Relaxed structures from a DFT study of interstitial Ti in B4C (Cm)

They can include metastable forms and reference structures, such as a clean host or a free molecule. Learned potentials proposed many of the starting structures, and made any amorphous part.

A periodic cell (B96C24Ti, charge +2), relaxed in r2SCAN with forces of up to 0.29 eV/Å left:
121
Lattice="-4.8622 0 8.8409 -8.7521 -5.594 -0.0004 8.7521 -5.594 0.0004" pbc="T T T"
B -4.342 -8.389 0.004
B -0.007 -5.588 0.004
Ti -1.013 -2.941 0.11
B 0.861 -9.759 0.526
B 0.867 -7.029 0.533
B 5.289 -6.989 0.498
B -3.495 -6.95 0.537
B -3.414 -4.184 0.489
B 0.968 -4.182 0.535
B 5.262 -4.232 0.534
B 0.944 -1.42 0.522
B -6.367 -4.699 1.341
B -0.577 -10.298 1.426
B -1.985 -9.295 1.353
B -4.932 -7.486 1.435
B -1.986 -7.489 1.353
B 3.793 -7.498 1.428
B -6.338 -6.492 1.361
B -0.569 -6.493 1.444
B 2.388 -6.501 1.352
B 2.429 -4.709 1.368
B -4.954 -3.699 1.428
B 3.826 -3.701 1.438
B -0.511 -4.7 1.522
B -0.528 -0.931 1.463
B -2.013 -1.89 1.587
B -2.01 -3.753 1.652
B 0.94 -9.779 2.263
B -7.767 -7.026 2.291
B -3.425 -6.974 2.28
B 0.947 -7.015 2.272
B 5.31 -6.964 2.285
B -3.467 -4.228 2.305
B 1 -4.171 2.306
B 5.333 -4.214 2.277
B -2.545 -8.389 2.797
B -6.918 -5.593 2.793
B 1.85 -5.601 2.801
B -4.344 -8.391 2.913
B -8.71 -5.605 2.919
B 0.061 -5.598 2.94
B -4.385 -2.795 2.903
B -2.612 -2.8 2.943
C 1.058 -8.399 3.059
C -3.306 -5.609 3.107
C 5.455 -5.587 3.093
C 1.074 -2.799 3.118
B -0.275 -8.392 3.579
B -4.645 -5.627 3.578
B 4.121 -5.559 3.579
B -0.26 -2.792 3.648
C -1.609 -8.386 4.089
C -5.982 -5.601 4.078
C 2.786 -5.577 4.084
C -1.602 -2.792 4.155
B -6.8 -8.386 4.434
C -5.071 -8.385 4.405
B 1.949 -8.389 4.351
C -9.453 -5.597 4.392
B -2.424 -5.59 4.415
C -0.697 -5.585 4.4
C -5.091 -2.792 4.356
B -2.425 -0.001 4.411
B -1.569 -9.748 4.938
B -1.563 -7.028 4.941
B 2.825 -6.947 4.903
B -5.933 -4.233 4.906
B -5.936 -6.95 4.953
B -1.547 -4.164 4.97
B 2.818 -4.226 4.954
B -1.545 -1.422 4.969
B 1.362 -7.449 5.724
B -0.058 -6.487 5.743
B -8.812 -4.691 5.739
B -7.394 -3.72 5.735
B -4.416 -3.704 5.7
B -4.416 -1.882 5.701
B -3.006 -10.285 5.844
B -4.424 -9.289 5.773
B -4.422 -7.483 5.773
B -8.793 -6.48 5.77
B -2.996 -4.685 5.843
B -0.039 -4.7 5.772
B -2.996 -0.9 5.843
B -7.38 -7.474 5.859
B -3.002 -6.488 5.851
B 1.374 -3.7 5.862
B -1.499 -9.762 6.682
B -10.22 -7.001 6.7
B -5.865 -6.956 6.698
B -1.494 -7.013 6.685
B 2.88 -6.984 6.665
B -5.875 -4.188 6.661
B -1.468 -4.178 6.703
B 2.888 -4.219 6.695
B -7.077 -2.767 7.111
B -4.831 -2.788 7.09
B -5.003 -8.384 7.22
B -9.359 -5.571 7.218
B -0.601 -5.606 7.221
B -6.787 -8.387 7.334
B -11.159 -5.592 7.317
B -2.402 -5.592 7.322
C -1.473 -8.387 7.486
C 3.007 -5.616 7.505
C -5.746 -5.549 7.521
C -1.257 -2.791 7.495
B -2.59 -2.799 7.922
B -2.805 -8.388 7.958
B -7.099 -5.633 7.981
B 1.663 -5.56 7.988
C -7.836 -2.779 8.424
C -4.1 -8.389 8.538
C -8.415 -5.589 8.518
C 0.341 -5.593 8.523
C -3.901 -2.799 8.473
C -7.486 -8.387 8.829
B -0.602 -8.387 8.796
C -11.881 -5.585 8.805
C -3.122 -5.605 8.815
B 3.88 -5.598 8.828

A periodic cell (B96C24Ti, charge +2, net moment 2 μB), relaxed in r2SCAN with forces of up to 0.29 eV/Å left:
121
Lattice="-4.8622 0 8.8409 -8.7521 -5.594 -0.0004 8.7521 -5.594 0.0004" pbc="T T T"
B -4.312 -8.392 0.003
B -4.38 -2.798 0.002
B 0.859 -9.726 0.508
B 0.863 -7.055 0.507
B 5.242 -6.957 0.531
B -3.413 -6.936 0.511
B 5.342 -4.251 0.511
B -3.507 -4.23 0.531
B 0.786 -4.222 0.474
B 0.795 -1.368 0.472
B -1.949 -9.278 1.346
B -1.949 -7.505 1.344
B -6.352 -6.327 1.314
B 2.404 -4.858 1.311
Ti 2.179 -2.795 1.327
B -2.007 -1.895 1.347
B -0.567 -10.249 1.43
B 3.809 -7.493 1.439
B -4.771 -7.384 1.441
B 2.368 -6.561 1.357
B -0.566 -6.532 1.431
B -0.618 -4.727 1.429
B -6.386 -4.626 1.356
B 3.983 -3.803 1.441
B -4.943 -3.692 1.441
B -2.007 -3.7 1.35
B -0.617 -0.866 1.429
B -3.351 -9.839 2.284
B 0.925 -9.736 2.28
B 0.928 -7.043 2.279
B 5.317 -6.968 2.283
B -7.887 -6.945 2.302
B -3.352 -6.941 2.285
B -3.433 -4.217 2.283
B 0.864 -4.238 2.3
B -2.52 -8.39 2.802
B 1.806 -5.643 2.805
B -6.948 -5.541 2.806
B -2.558 -2.795 2.8
B -4.307 -8.391 2.916
B -8.756 -5.562 2.916
B -0.005 -5.624 2.916
B -4.354 -2.796 2.914
C 1.062 -8.39 3.113
C -3.287 -5.587 3.113
C 5.463 -5.601 3.115
C 1.053 -2.796 3.097
B -0.271 -8.389 3.609
B -4.635 -5.571 3.588
B 4.116 -5.617 3.593
B -0.298 -2.797 3.576
C -1.61 -8.389 4.102
C -5.985 -5.584 4.071
C 2.765 -5.6 4.073
C -1.62 -2.795 4.104
B -6.809 -8.39 4.428
C -5.07 -8.389 4.383
B 1.94 -8.391 4.423
C -9.462 -5.586 4.408
B -2.429 -5.588 4.434
C -0.709 -5.597 4.409
C -5.082 -2.795 4.397
B -2.43 -0.006 4.435
B 2.808 -6.956 4.945
B -5.939 -6.947 4.931
B -5.94 -4.23 4.944
B 2.816 -4.238 4.93
B -1.567 -9.75 4.958
B -1.564 -7.03 4.956
B -1.563 -4.156 4.962
B -1.56 -1.436 4.961
B -4.427 -9.293 5.752
B -7.386 -7.48 5.846
B -4.428 -7.49 5.751
B -8.806 -6.492 5.771
B -0.056 -6.495 5.773
B -8.809 -4.693 5.771
B -0.053 -4.696 5.771
B -4.438 -3.698 5.763
B 1.367 -3.705 5.849
B -4.438 -1.895 5.76
B -3.008 -10.276 5.855
B 1.364 -7.481 5.853
B -3.007 -6.504 5.856
B -3.012 -4.681 5.867
B -7.388 -3.706 5.854
B -3.01 -0.91 5.87
B -1.489 -9.759 6.7
B -5.865 -6.97 6.674
B -1.488 -7.022 6.698
B 2.877 -6.96 6.69
B -5.874 -4.225 6.689
B -1.493 -4.176 6.714
B 2.888 -4.216 6.673
B -1.491 -1.416 6.713
B -4.989 -8.39 7.191
B -9.371 -5.589 7.225
B -0.619 -5.597 7.225
B -5.025 -2.795 7.197
B -6.768 -8.391 7.307
B -11.17 -5.571 7.325
B -2.418 -5.619 7.325
B -6.803 -2.797 7.327
C -1.357 -8.391 7.526
C -5.738 -5.606 7.5
C 3.013 -5.581 7.5
C -1.329 -2.795 7.552
B -2.738 -2.808 7.79
B -2.707 -8.392 7.974
B -7.083 -5.57 7.962
B 1.669 -5.616 7.962
C -4.049 -8.39 8.483
C -8.407 -5.579 8.501
C 0.345 -5.606 8.501
C -4.053 -2.798 8.465
B -4.907 -11.146 8.83
C -7.461 -8.389 8.806
C -3.156 -5.655 8.795
B -4.903 -5.636 8.829
C -11.907 -5.531 8.796
C -7.514 -2.796 8.821

A periodic cell (B96C24Ti, charge -2, net moment 2 μB), relaxed in r2SCAN with forces of up to 0.22 eV/Å left:
121
Lattice="-4.8622 0 8.8409 -8.7521 -5.594 -0.0004 8.7521 -5.594 0.0004" pbc="T T T"
B -4.365 -8.396 0.004
B 8.632 -5.607 0.013
B -4.383 -2.813 0.003
B 0.83 -9.777 0.548
B -3.489 -6.969 0.536
B 0.926 -7.045 0.452
B 5.245 -4.266 0.542
B -3.517 -4.246 0.534
B 0.87 -4.162 0.498
B 0.86 -1.436 0.517
B 5.237 -6.977 0.555
B -1.977 -7.525 1.348
B -0.533 -6.551 1.319
B 2.427 -6.511 1.275
B 2.409 -4.713 1.309
B -2.027 -1.939 1.346
B -2.003 -9.32 1.375
B -4.944 -7.479 1.433
B 3.804 -7.514 1.421
B -6.379 -6.491 1.358
B -6.413 -4.693 1.368
B -0.569 -4.715 1.4
B -4.979 -3.723 1.431
B -2.019 -3.727 1.362
B 3.809 -3.697 1.431
B -0.601 -10.308 1.469
B -0.604 -0.977 1.478
B 1.048 -7.083 2.165
B 1.002 -4.179 2.217
B 0.89 -9.743 2.32
B -3.421 -6.974 2.282
B 5.299 -6.991 2.283
B -3.456 -4.238 2.281
B 5.308 -4.223 2.286
B 0.954 -1.447 2.292
B 0.055 -5.776 2.734
B 1.86 -5.631 2.724
B -2.548 -8.41 2.82
B -6.932 -5.589 2.81
B -2.612 -2.8 2.801
B -4.353 -8.386 2.9
B -4.391 -2.817 2.905
B -8.737 -5.589 2.959
C 0.972 -8.357 3.103
C -3.277 -5.604 3.097
C 5.436 -5.608 3.114
C 1.102 -2.849 3.098
B -0.373 -2.428 3.128
B 4.094 -5.609 3.586
B -0.355 -7.853 3.715
B -4.585 -5.589 3.678
C -1.603 -2.675 4.028
C -1.667 -8.47 4.139
C -0.569 -6.282 4.121
C -5.969 -5.585 4.092
C 2.75 -5.594 4.082
B -2.263 -5.556 4.341
B -6.792 -8.379 4.427
C -5.063 -8.39 4.395
B 1.888 -8.383 4.404
C -9.458 -5.583 4.437
B 6.301 -5.596 4.448
Ti -0.005 -4.275 4.361
C -5.115 -2.791 4.394
B -1.565 -9.778 4.947
B -5.965 -4.217 4.946
B -1.73 -7.13 4.964
B 2.796 -6.966 4.953
B -5.939 -6.937 4.954
B 2.872 -4.223 4.967
B -1.88 -3.974 4.957
B -1.574 -1.404 4.959
B 0.04 -6.441 5.688
B -4.369 -9.26 5.761
B -4.404 -7.452 5.754
B -8.817 -6.496 5.792
B -3.016 -6.436 5.836
B -8.814 -4.698 5.785
B -4.476 -3.675 5.783
B -4.456 -1.881 5.778
B -2.99 -10.279 5.868
B -7.365 -7.465 5.877
B 1.364 -7.505 5.875
B -3.071 -4.623 5.88
B -7.401 -3.703 5.857
B -3.018 -0.903 5.878
B 1.501 -3.663 5.993
B 0.366 -4.827 6.31
B -1.343 -4.138 6.621
B -5.73 -9.806 6.708
B -1.492 -9.767 6.709
B -1.458 -6.991 6.67
B -5.839 -6.945 6.697
B 2.865 -6.936 6.709
B -5.894 -4.194 6.693
B -1.501 -1.419 6.715
B -4.925 -8.369 7.204
B -9.379 -5.597 7.234
B -5.014 -2.773 7.222
B -11.185 -5.596 7.348
B -2.431 -5.555 7.289
B -6.798 -2.785 7.338
B -6.705 -8.347 7.364
B -0.696 -5.596 7.373
C -1.335 -8.375 7.507
C -5.735 -5.57 7.499
C 2.906 -5.559 7.526
C -1.332 -2.792 7.522
B 1.368 -5.414 7.605
B -2.695 -2.868 7.937
B -2.666 -8.407 7.991
B -7.075 -5.586 7.989
C -4.005 -8.428 8.495
C -8.408 -5.607 8.51
C -4.029 -2.795 8.489
C 0.28 -5.653 8.619
C -7.482 -8.411 8.834
C -11.945 -5.609 8.826
B -4.848 -5.598 8.795
C -3.123 -5.586 8.762
C -7.513 -2.801 8.83

A periodic cell (B96C24Ti, charge -1, net moment 1 μB), relaxed in r2SCAN with forces of up to 0.23 eV/Å left:
121
Lattice="-4.8622 0 8.8409 -8.7521 -5.594 -0.0004 8.7521 -5.594 0.0004" pbc="T T T"
B 8.642 -5.605 0
B -4.367 -2.811 0.004
B 4.385 -2.803 0.002
B 0.927 -7.044 0.448
B 0.83 -9.772 0.541
B -3.49 -6.968 0.533
B 5.241 -4.265 0.543
B -3.509 -4.249 0.532
B 0.865 -4.167 0.495
B 0.853 -1.435 0.518
B 5.256 -6.972 0.56
B -1.981 -7.526 1.345
B -0.536 -6.558 1.314
B -6.375 -6.485 1.345
B 2.43 -6.501 1.281
B 2.399 -4.704 1.315
B -2.014 -1.938 1.347
B -2.009 -9.317 1.373
B -4.944 -7.478 1.428
B 3.819 -7.506 1.428
B -6.408 -4.694 1.369
B -0.573 -4.728 1.39
B -4.962 -3.721 1.438
B -2.008 -3.73 1.353
B 3.803 -3.694 1.431
B -0.604 -10.298 1.467
B -0.6 -0.942 1.464
B 1.049 -7.084 2.162
B 0.966 -4.193 2.22
B 0.898 -9.733 2.315
B -3.423 -6.974 2.28
B 5.305 -6.988 2.288
B -3.447 -4.241 2.28
B 5.303 -4.222 2.286
B 0.948 -1.431 2.285
B 0.046 -5.785 2.729
B 1.851 -5.63 2.731
B -2.553 -8.41 2.818
B -6.94 -5.582 2.811
B -2.592 -2.799 2.787
B -4.359 -8.384 2.896
B -4.378 -2.815 2.91
B -8.741 -5.569 2.951
C 0.978 -8.355 3.101
C -3.28 -5.604 3.098
C 5.436 -5.608 3.114
C 1.063 -2.844 3.097
B -0.36 -2.387 3.259
B 4.093 -5.605 3.585
B -0.353 -7.863 3.712
B -4.593 -5.595 3.669
C -1.601 -2.683 4.035
C -1.667 -8.473 4.133
C -0.571 -6.286 4.121
C -5.977 -5.586 4.088
C 2.746 -5.593 4.079
B -2.277 -5.565 4.347
B -6.81 -8.378 4.432
C -5.074 -8.387 4.386
B 1.894 -8.383 4.401
C -9.456 -5.577 4.432
B 6.299 -5.591 4.445
Ti -0.034 -4.312 4.399
C -5.109 -2.793 4.394
B -1.565 -9.776 4.944
B -5.964 -4.219 4.943
B -1.73 -7.138 4.962
B 2.799 -6.965 4.951
B -5.943 -6.938 4.951
B 2.865 -4.223 4.961
B -1.89 -3.989 4.974
B -1.568 -1.391 4.962
B -4.41 -7.455 5.749
B 0.041 -6.449 5.693
B -4.375 -9.259 5.751
B -8.811 -6.493 5.797
B -3.02 -6.443 5.834
B -8.81 -4.696 5.781
B -4.476 -3.681 5.781
B -4.452 -1.884 5.775
B -2.99 -10.277 5.864
B -7.366 -7.463 5.88
B 1.369 -7.507 5.873
B -3.083 -4.64 5.882
B -7.398 -3.703 5.854
B -3.017 -0.905 5.876
B 1.499 -3.662 5.991
B 0.374 -4.838 6.322
B -1.34 -4.144 6.626
B -5.732 -9.806 6.703
B -1.487 -9.766 6.706
B -1.46 -6.996 6.672
B -5.841 -6.944 6.693
B 2.87 -6.938 6.706
B -5.893 -4.197 6.691
B -1.497 -1.42 6.715
B -4.929 -8.368 7.199
B -9.376 -5.594 7.233
B -5.01 -2.775 7.219
B -11.179 -5.597 7.345
B -2.429 -5.559 7.293
B -6.793 -2.787 7.334
B -6.708 -8.348 7.364
B -0.696 -5.605 7.382
C -1.323 -8.38 7.514
C -5.734 -5.572 7.494
C 2.914 -5.56 7.521
C -1.337 -2.796 7.519
B 1.38 -5.423 7.613
B -2.665 -8.401 7.966
B -7.074 -5.588 7.984
B -2.696 -2.854 7.953
C -3.999 -8.426 8.485
C -8.406 -5.605 8.509
C -4.033 -2.795 8.496
C 0.287 -5.654 8.622
C -7.487 -8.412 8.831
C -11.932 -5.606 8.829
B -4.849 -5.601 8.788
C -3.122 -5.586 8.765
C -7.507 -2.803 8.827

A periodic cell (B96C24Ti, charge +2), relaxed in r2SCAN with forces of up to 0.24 eV/Å left:
121
Lattice="-4.8622 0 8.8409 -8.7521 -5.594 -0.0004 8.7521 -5.594 0.0004" pbc="T T T"
B -4.368 -8.379 0.014
B 0.009 -5.593 0
B 0.865 -9.746 0.512
B 0.873 -7.028 0.525
B -3.509 -6.937 0.536
B 5.271 -6.943 0.473
B -3.514 -4.231 0.491
B 0.884 -4.154 0.529
B 5.254 -4.217 0.536
B 0.879 -1.422 0.529
B 3.802 -7.428 1.311
B -6.37 -6.479 1.338
B 2.378 -6.477 1.33
B -6.38 -4.686 1.317
B 2.39 -4.686 1.347
B -4.965 -3.693 1.347
B -1.976 -3.693 1.271
B -1.98 -1.872 1.282
B -0.577 -10.274 1.417
B -1.995 -9.274 1.355
B -4.954 -7.464 1.44
B -1.991 -7.469 1.362
B -0.566 -6.485 1.438
B -0.562 -4.679 1.421
B 3.806 -3.692 1.442
B -0.566 -0.894 1.416
B 5.322 -6.96 2.233
B -3.431 -4.178 2.211
B 0.933 -9.759 2.256
B 0.947 -7.012 2.268
B -3.444 -6.945 2.293
B 0.957 -4.166 2.274
B 5.318 -4.209 2.277
B 0.954 -1.408 2.267
B -2.418 -2.77 2.671
B -4.614 -2.675 2.731
B -2.57 -8.376 2.808
B -6.942 -5.577 2.782
B 1.83 -5.59 2.792
B -4.358 -8.382 2.919
B -8.732 -5.591 2.888
B 0.037 -5.594 2.905
C 0.991 -8.387 3.072
C 5.435 -5.604 3.08
C 1.144 -2.781 3.079
C -3.316 -5.506 3.15
B -0.343 -8.403 3.541
B -0.19 -2.831 3.519
B -4.692 -5.653 3.563
B 4.095 -5.57 3.58
C -1.647 -8.401 4.11
C -6.012 -5.595 4.083
C 2.759 -5.569 4.094
C -1.507 -2.815 4.064
C -5.337 -2.671 4.104
B -6.786 -8.384 4.424
C -5.064 -8.385 4.408
B 1.843 -8.385 4.395
C -9.45 -5.597 4.377
C -0.667 -5.618 4.412
Ti -3.455 -3.424 4.407
B -2.439 -0.017 4.398
B -2.399 -5.62 4.466
B -1.573 -9.775 4.939
B 2.756 -6.94 4.921
B -5.852 -4.204 4.921
B 2.828 -4.22 4.95
B -1.514 -1.432 4.932
B -1.541 -7.058 4.964
B -5.935 -6.95 4.959
B -1.435 -4.205 4.988
B -8.801 -4.716 5.749
B -3.015 -10.31 5.839
B -4.417 -9.296 5.768
B -4.417 -7.495 5.775
B -8.786 -6.507 5.771
B -0.03 -6.52 5.785
B 0.018 -4.729 5.799
B -7.378 -3.727 5.838
B -4.462 -1.984 5.76
B -2.992 -0.962 5.819
B -7.372 -7.491 5.861
B 1.362 -7.506 5.851
B -2.973 -6.541 5.891
B 1.399 -3.705 5.863
B -2.92 -4.779 6.028
B -4.422 -3.87 6.079
B -1.494 -9.794 6.677
B -5.859 -6.977 6.702
B -1.462 -7.045 6.708
B -5.923 -4.24 6.743
B -1.409 -4.196 6.748
B 2.908 -4.222 6.695
B -5.836 -1.391 6.664
B -1.477 -1.448 6.691
B -4.976 -8.393 7.218
B -9.37 -5.609 7.203
B -0.555 -5.62 7.236
B -6.773 -8.394 7.339
B -11.165 -5.618 7.316
B -6.798 -2.801 7.317
B -5.03 -2.822 7.291
B -2.343 -5.634 7.393
C -1.361 -8.423 7.49
C -5.746 -5.624 7.544
C 3.052 -5.616 7.485
C -1.351 -2.81 7.535
B -2.698 -8.406 7.996
B -7.091 -5.624 8.001
B 1.72 -5.571 7.984
B -2.693 -2.785 8.034
C -4.034 -8.382 8.505
C -8.432 -5.594 8.497
C 0.388 -5.569 8.507
C -4.037 -2.783 8.529
C -7.503 -8.375 8.831
B -0.481 -8.385 8.783
C -11.887 -5.594 8.803
C -3.121 -5.591 8.83
B 3.894 -5.594 8.824
C -7.507 -2.784 8.777

A periodic cell (B96C24Ti, charge -2), relaxed in r2SCAN with forces of up to 0.19 eV/Å left:
121
Lattice="-4.8622 0 8.8409 -8.7521 -5.594 -0.0004 8.7521 -5.594 0.0004" pbc="T T T"
B -4.382 -8.386 0.026
B 0.014 -5.608 0.011
B 5.31 -6.938 0.419
B 0.883 -9.747 0.527
B 0.893 -7.032 0.535
B -3.514 -6.942 0.546
B -3.518 -4.232 0.494
B 0.879 -4.156 0.535
B 5.249 -4.23 0.542
B 0.898 -1.42 0.534
B 3.833 -7.42 1.276
B 2.398 -6.464 1.338
B -6.363 -4.683 1.344
B -4.96 -3.66 1.345
B -1.985 -3.694 1.266
B -1.951 -1.885 1.259
B -0.574 -10.272 1.423
B -2.017 -9.297 1.371
B -2.009 -7.482 1.372
B -6.358 -6.48 1.358
B -0.561 -6.509 1.442
B -0.57 -4.69 1.415
B 2.382 -4.68 1.361
B -0.549 -0.899 1.404
B -4.949 -7.473 1.454
B 3.803 -3.698 1.452
B 5.406 -6.896 2.12
B -3.427 -4.213 2.2
B 0.944 -9.76 2.276
B 0.962 -7.013 2.279
B -3.464 -6.936 2.318
B 0.936 -4.166 2.28
B 5.278 -4.246 2.317
B 0.951 -1.416 2.269
B -2.507 -2.737 2.663
B -4.436 -2.584 2.674
B -2.567 -8.392 2.802
B -6.947 -5.599 2.816
B 1.824 -5.572 2.816
B -4.361 -8.389 2.927
B -8.742 -5.593 2.878
B 0.02 -5.601 2.9
C 1.099 -8.385 3.105
C 5.341 -5.64 3.088
C -3.402 -5.549 3.141
C 1.086 -2.784 3.105
B -0.229 -8.402 3.622
B -0.253 -2.805 3.588
B 3.982 -6.11 3.666
B -4.78 -5.21 3.762
C -1.593 -8.407 4.078
C -6.096 -5.712 4.13
C 2.696 -5.486 4.131
C -1.593 -2.791 4.053
C -5.001 -2.069 4.062
Ti -3.567 -3.611 4.322
C -5.069 -8.392 4.42
C -9.467 -5.609 4.365
B -2.469 -5.638 4.449
C -0.694 -5.619 4.397
B 6.26 -5.627 4.386
B -6.644 -2.771 4.354
B 1.937 -2.801 4.446
B -1.572 -9.786 4.917
B -1.549 -7.048 4.938
B 2.82 -4.194 4.939
B -1.544 -1.426 4.932
B -5.947 -7.001 4.955
B 2.681 -6.808 4.975
B -5.851 -4.348 4.959
B -1.503 -4.171 4.981
B -8.782 -4.714 5.715
B -4.404 -1.991 5.73
B -3.011 -10.303 5.838
B -4.427 -9.302 5.77
B -4.426 -7.512 5.783
B 1.367 -7.536 5.842
B -8.791 -6.513 5.764
B -0.031 -6.531 5.77
B -0.021 -4.716 5.763
B -7.326 -3.727 5.79
B -7.375 -7.509 5.88
B -2.977 -6.568 5.896
B 1.385 -3.713 5.873
B -2.998 -0.943 5.87
B -2.962 -4.792 6.014
B -4.442 -3.83 6.07
B -1.475 -9.791 6.652
B -1.464 -7.054 6.679
B -5.866 -6.998 6.711
B -1.424 -4.21 6.739
B 2.9 -4.23 6.697
B -5.821 -1.387 6.661
B -1.474 -1.439 6.687
B -5.927 -4.277 6.751
B -4.984 -8.406 7.226
B -9.355 -5.605 7.189
B -0.553 -5.613 7.201
B -6.785 -8.409 7.35
B -11.147 -5.602 7.315
B -6.776 -2.812 7.313
B -5.039 -2.836 7.287
B -2.355 -5.631 7.369
C -1.335 -8.424 7.463
C 3.071 -5.612 7.503
C -1.357 -2.812 7.531
C -5.747 -5.66 7.572
B 1.722 -5.606 7.941
B -2.675 -8.407 7.962
B -7.088 -5.581 8.003
B -2.712 -2.804 7.991
C -4.007 -8.389 8.503
C -8.435 -5.596 8.492
C 0.394 -5.558 8.464
C -4.038 -2.782 8.535
C -7.497 -2.788 8.747
C -7.515 -8.387 8.839
B -0.463 -8.391 8.76
B -13.594 -5.59 8.83
C -11.863 -5.59 8.816
C -3.117 -5.585 8.83

A periodic cell (B96C24Ti, charge -2, net moment 2 μB), relaxed in r2SCAN with forces of up to 0.24 eV/Å left:
121
Lattice="-4.8622 0 8.8409 -8.7521 -5.594 -0.0004 8.7521 -5.594 0.0004" pbc="T T T"
B -4.359 -8.365 0.007
B -8.75 -5.594 0.012
B 0.88 -9.757 0.533
B 0.934 -7.044 0.454
B -3.484 -6.935 0.531
B 5.252 -6.926 0.475
B -3.524 -4.204 0.49
B 5.261 -4.217 0.5
B 0.932 -4.148 0.505
B 0.88 -1.439 0.55
B -0.535 -4.633 1.238
B -1.987 -3.652 1.244
B -1.977 -9.291 1.334
B -1.954 -7.49 1.346
B 2.461 -6.491 1.255
B 2.416 -4.669 1.322
B -1.99 -1.864 1.317
B -0.561 -10.28 1.436
B -4.936 -7.473 1.436
B 3.833 -7.463 1.38
B -6.372 -6.502 1.374
B -0.485 -6.498 1.389
B -6.378 -4.696 1.356
B -4.966 -3.676 1.403
B 3.827 -3.685 1.419
B -0.563 -0.902 1.441
B 1.133 -7.124 2.156
B 5.315 -6.942 2.238
B -3.466 -4.174 2.229
B 0.933 -9.769 2.301
B -3.423 -6.972 2.269
B 0.947 -4.198 2.307
B 5.334 -4.206 2.254
B 0.927 -1.45 2.317
B 1.972 -5.635 2.712
B -2.524 -8.398 2.795
B -6.919 -5.598 2.807
B -2.56 -2.743 2.77
B -4.338 -8.382 2.897
B 0.336 -5.869 2.911
B -8.729 -5.596 2.909
B -4.37 -2.768 2.88
C -3.368 -5.561 3.008
C 1.034 -8.412 3.076
C 5.461 -5.583 3.078
C 1.04 -2.809 3.138
Ti -1.351 -4.834 3.232
B 4.142 -5.586 3.599
B -0.28 -7.944 3.712
B -4.565 -5.535 3.797
B -0.214 -3.198 3.897
C -1.664 -8.444 4.113
C -5.983 -5.576 4.11
C 2.806 -5.599 4.09
C -1.689 -2.776 4.102
C -0.311 -6.447 4.182
B -6.786 -8.372 4.396
C -5.065 -8.383 4.398
B 1.905 -8.382 4.405
C -9.463 -5.59 4.394
C -5.098 -2.785 4.404
B -2.448 -0.007 4.428
B -2.836 -5.517 4.577
B -1.702 -7.001 4.846
B -1.599 -9.759 4.928
B 2.793 -4.226 4.936
B -1.57 -1.432 4.934
B 2.807 -6.963 4.951
B -5.938 -6.939 4.954
B -5.98 -4.217 4.965
B -1.863 -4.045 5.089
B -0.175 -4.538 5.64
B 0.014 -6.44 5.734
B -4.454 -9.304 5.765
B -7.376 -7.453 5.849
B -4.448 -7.518 5.794
B -8.813 -6.48 5.756
B -8.833 -4.681 5.753
B -4.509 -3.672 5.841
B 1.328 -3.645 5.836
B -4.445 -1.898 5.784
B -3.024 -10.29 5.858
B 1.376 -7.464 5.911
B -3.058 -6.522 5.909
B -7.418 -3.68 5.86
B -3.013 -0.912 5.869
B -3.167 -4.649 6.013
B -1.495 -6.988 6.64
B -1.505 -9.755 6.681
B -5.873 -6.971 6.692
B 2.885 -6.958 6.706
B -5.916 -4.204 6.716
B 2.85 -4.224 6.688
B -1.551 -4.112 6.724
B -1.49 -1.405 6.698
B -0.627 -5.552 7.121
B -5.016 -8.407 7.213
B -9.373 -5.578 7.202
B -5.024 -2.778 7.246
B -6.797 -8.379 7.321
B -11.166 -5.586 7.335
B -2.42 -5.572 7.325
B -6.795 -2.783 7.333
C -1.346 -8.365 7.487
C -5.727 -5.602 7.511
C 3.021 -5.588 7.528
C -1.349 -2.746 7.557
B -2.698 -8.379 7.915
B 1.656 -5.588 7.926
B -7.063 -5.569 8.007
B -2.697 -2.784 7.987
C 0.321 -5.56 8.443
C -4.024 -8.42 8.464
C -8.412 -5.574 8.49
C -4.033 -2.778 8.496
C -7.497 -8.377 8.812
B -0.494 -8.367 8.804
C -11.88 -5.599 8.829
B -4.804 -5.597 8.789
C -3.075 -5.597 8.786
C -7.525 -2.757 8.787
